Relaxed surfaces of Cr6SbSe5 (P-62m)

Miller indices refer to the conventional cell with roughly a = 6.6 Å, c = 6.1 Å. A slab's termination, or an adsorbate's site, needn't be the most stable one. Unless it was free, the lattice is the bulk crystal's, which may come from another functional.

A (11-20) slab (24 Cr, 4 Sb and 20 Se atoms, net moment 92 μB), relaxed in r2SCAN+rVV10 with the first 18 atoms held:
48
Lattice="6.2055 0 0 0 11.3876 0 0 0 26.3415" pbc="T T F"
Cr 1.562 0 11.474
Cr 4.643 0 11.474
Cr 1.562 3.753 11.548
Cr 4.643 3.753 11.548
Cr 1.562 7.634 11.548
Cr 4.643 7.634 11.548
Se 3.103 1.884 12.627
Se 3.103 5.694 12.603
Se 3.103 9.503 12.627
Sb 0 0 13.715
Se 0 3.796 13.715
Se 0 7.592 13.715
Cr 1.562 1.94 14.835
Cr 4.643 1.94 14.835
Cr 1.562 5.694 14.761
Cr 4.643 5.694 14.761
Cr 1.562 9.447 14.835
Cr 4.643 9.447 14.835
Sb 0 0 6.989
Se 0 3.844 7.227
Se 0 7.544 7.227
Cr 1.478 1.942 8.287
Cr 4.727 1.942 8.287
Cr 1.489 5.694 8.273
Cr 4.716 5.694 8.273
Cr 1.478 9.445 8.287
Cr 4.727 9.445 8.287
Se 3.103 0 9.185
Se 3.103 3.823 9.26
Se 3.103 7.565 9.26
Se 0 1.884 10.498
Sb 0 5.694 10.525
Se 0 9.504 10.498
Se 3.103 0 15.821
Se 3.103 3.819 15.811
Se 3.103 7.568 15.811
Se 0 1.886 17.114
Sb 0 5.694 17.095
Se 0 9.501 17.114
Cr 1.613 0 18.053
Cr 4.592 0 18.053
Cr 1.646 3.74 18.056
Cr 4.56 3.74 18.056
Cr 1.646 7.647 18.056
Cr 4.56 7.647 18.056
Se 3.103 1.845 19.135
Se 3.103 5.694 19.089
Se 3.103 9.543 19.135

A (10-10) slab (12 Cr, 2 Sb and 10 Se atoms, net moment 46 μB), relaxed in r2SCAN+rVV10:
24
Lattice="6.2055 0 0 0 6.5747 0 0 0 23.8546" pbc="T T F"
Se 3.103 0.905 7.137
Se 0 3.47 7.12
Cr 1.576 5.437 7.452
Cr 4.63 5.437 7.452
Cr 1.562 2.241 8.894
Cr 4.644 2.241 8.894
Sb 0 0.079 9.197
Se 3.103 4.336 9.192
Se 3.103 1.08 10.923
Se 0 3.295 10.915
Cr 1.558 5.464 11.106
Cr 4.647 5.464 11.106
Cr 1.558 2.177 12.749
Cr 4.647 2.177 12.749
Se 0 0.007 12.94
Se 3.103 4.367 12.932
Se 3.103 1.049 14.663
Sb 0 3.367 14.657
Cr 1.562 5.528 14.961
Cr 4.644 5.528 14.961
Cr 1.576 2.149 16.403
Cr 4.63 2.149 16.403
Se 0 0.182 16.735
Se 3.103 4.192 16.717

A (11-22) slab (30 Cr, 5 Sb and 25 Se atoms, net moment 115 μB), relaxed in r2SCAN+rVV10 with the first 12 atoms held:
60
Lattice="9.0407 0 0 0 11.3876 0 0 0 24.0687" pbc="T T F"
Se 5.329 0 11.653
Se 5.311 3.81 11.669
Se 5.311 7.578 11.669
Cr 2.702 0 12.014
Cr 7.154 1.94 12.049
Cr 7.207 5.694 11.998
Cr 7.154 9.447 12.049
Cr 2.648 3.753 12.065
Cr 2.648 7.634 12.065
Sb 0 0 12.416
Se 0 3.796 12.416
Se 0 7.592 12.416
Se 1.091 0 7.231
Se 1.021 3.801 7.253
Se 1.021 7.587 7.253
Cr 2.75 5.694 7.544
Sb 4.801 0 7.603
Cr 2.756 1.926 7.608
Cr 2.756 9.462 7.608
Cr 7.533 0 7.673
Cr 7.407 3.795 7.683
Cr 7.407 7.592 7.683
Se 4.754 3.829 7.845
Se 4.754 7.559 7.845
Se 7.75 5.694 9.432
Se 7.717 1.891 9.45
Se 7.717 9.497 9.45
Cr 0.634 0 9.74
Cr 5.051 1.9 9.702
Cr 5.069 5.694 9.703
Cr 5.051 9.488 9.702
Cr 0.558 3.742 9.779
Cr 0.558 7.646 9.779
Se 2.448 1.888 10.239
Sb 2.404 5.694 10.216
Se 2.448 9.499 10.239
Se 2.891 5.694 13.828
Se 2.909 1.85 13.865
Se 2.909 9.537 13.865
Cr 4.71 3.778 14.31
Cr 0.288 5.694 14.339
Cr 4.71 7.61 14.31
Cr 4.747 0 14.356
Cr 0.268 1.92 14.373
Cr 0.268 9.467 14.373
Se 6.602 1.889 14.616
Se 6.602 9.498 14.616
Sb 6.625 5.694 14.686
Se 0.593 0 16.234
Se 0.515 3.811 16.23
Se 0.515 7.577 16.23
Cr 7.021 0 16.362
Cr 2.542 1.897 16.471
Cr 6.897 3.684 16.468
Cr 2.508 5.694 16.48
Cr 6.897 7.704 16.468
Cr 2.542 9.491 16.471
Se 4.216 3.787 16.815
Se 4.216 7.601 16.815
Sb 4.386 0 17.136

A (21-30) slab (30 Cr, 5 Sb and 25 Se atoms, net moment 115 μB), relaxed in r2SCAN+rVV10 with the first 20 atoms held:
60
Lattice="6.2055 0 0 0 17.3949 0 0 0 25.742" pbc="T T F"
Se 3.103 10.369 11.449
Se 0 16.152 11.444
Cr 1.562 4.519 11.476
Cr 4.643 4.519 11.476
Cr 1.562 0.819 12.113
Cr 4.643 0.819 12.113
Se 3.103 6.624 12.146
Sb 0 12.425 12.161
Se 3.103 2.887 12.889
Se 0 8.697 12.879
Cr 1.562 14.542 12.895
Cr 4.643 14.542 12.895
Se 0 4.97 13.596
Cr 1.562 10.731 13.628
Cr 4.643 10.731 13.628
Se 3.103 16.582 13.601
Sb 0 1.242 14.314
Cr 1.562 7.032 14.265
Cr 4.643 7.032 14.265
Se 3.103 12.836 14.298
Se 0 3.73 7.248
Sb 0 17.275 7.643
Cr 1.577 5.554 8.113
Cr 4.628 5.554 8.113
Se 3.103 7.592 8.485
Cr 1.466 1.981 8.63
Cr 4.739 1.981 8.63
Se 0 13.585 8.601
Se 0 10.029 9.28
Cr 1.477 15.63 9.303
Cr 4.729 15.63 9.303
Se 3.103 3.926 9.362
Se 3.103 0.297 9.858
Cr 1.508 11.994 9.986
Cr 4.698 11.994 9.986
Sb 0 6.273 10.108
Cr 1.575 8.395 10.598
Cr 4.631 8.395 10.598
Se 3.103 14.01 10.62
Se 0 2.459 10.803
Se 3.103 9.094 14.948
Cr 1.55 3.294 15.174
Cr 4.656 3.294 15.174
Se 0 14.952 15.178
Se 3.103 5.367 15.636
Cr 1.622 16.949 15.773
Cr 4.583 16.949 15.773
Se 0 11.309 15.88
Sb 0 7.708 16.433
Se 3.103 1.601 16.475
Cr 1.613 13.322 16.475
Cr 4.593 13.322 16.475
Cr 1.655 9.709 17.138
Cr 4.551 9.709 17.138
Se 3.103 15.321 17.204
Se 0 3.962 17.254
Cr 1.577 5.937 17.605
Cr 4.629 5.937 17.605
Se 3.103 11.735 17.909
Se 3.103 7.844 18.474
